K5Ca2Bi3 (I4/mmm)

The formula and the starting structure were drawn at random, so another structure may well be more stable.

How was it computed?
PBE: plane-wave DFT (Quantum ESPRESSO), gave the structure
PET-OMAD-S: machine-learned potential, relaxed for itself

Computing times, on virtual CPUs of a shared server
Method | k-points | One run
PBE (Quantum ESPRESSO) | 5×5×5 | 90 s on 6 CPUs
PET-OMAD-S | n/a | under 1 s on 1 CPU
One run is the wall time to compute the 10-atom cell from scratch, at fixed geometry with those k-points, plus any analysis of its bands, orbitals and charges, which differs between methods.

Where are the atoms?
data_K5Ca2Bi3
_symmetry_space_group_name_H-M 'I4/mmm'
_symmetry_Int_Tables_number 139
_cell_length_a 5.666
_cell_length_b 5.666
_cell_length_c 26.289
_cell_angle_alpha 90
_cell_angle_beta 90
_cell_angle_gamma 90
loop_
_atom_site_label
_atom_site_fract_x
_atom_site_fract_y
_atom_site_fract_z
K1 0 0.5 0.0967
K2 0 0 0.5
Ca1 0 0.5 0.25
Bi1 0 0 0
Bi2 0 0 0.3133

What does the calculation predict?
Property | PBE | PET-OMAD-S
Formation energy (eV/atom) | −0.544 | −0.552
Volume per atom (Å³) | 42.20 | 40.12
Bulk modulus (GPa) | n/a | 16
Highest TO phonon at Γ (cm⁻¹) | 161 | 168

It has no band gap in PBE.

What is known of its stability?
At 0 K, PBE finds no imaginary vibration at the zone centre.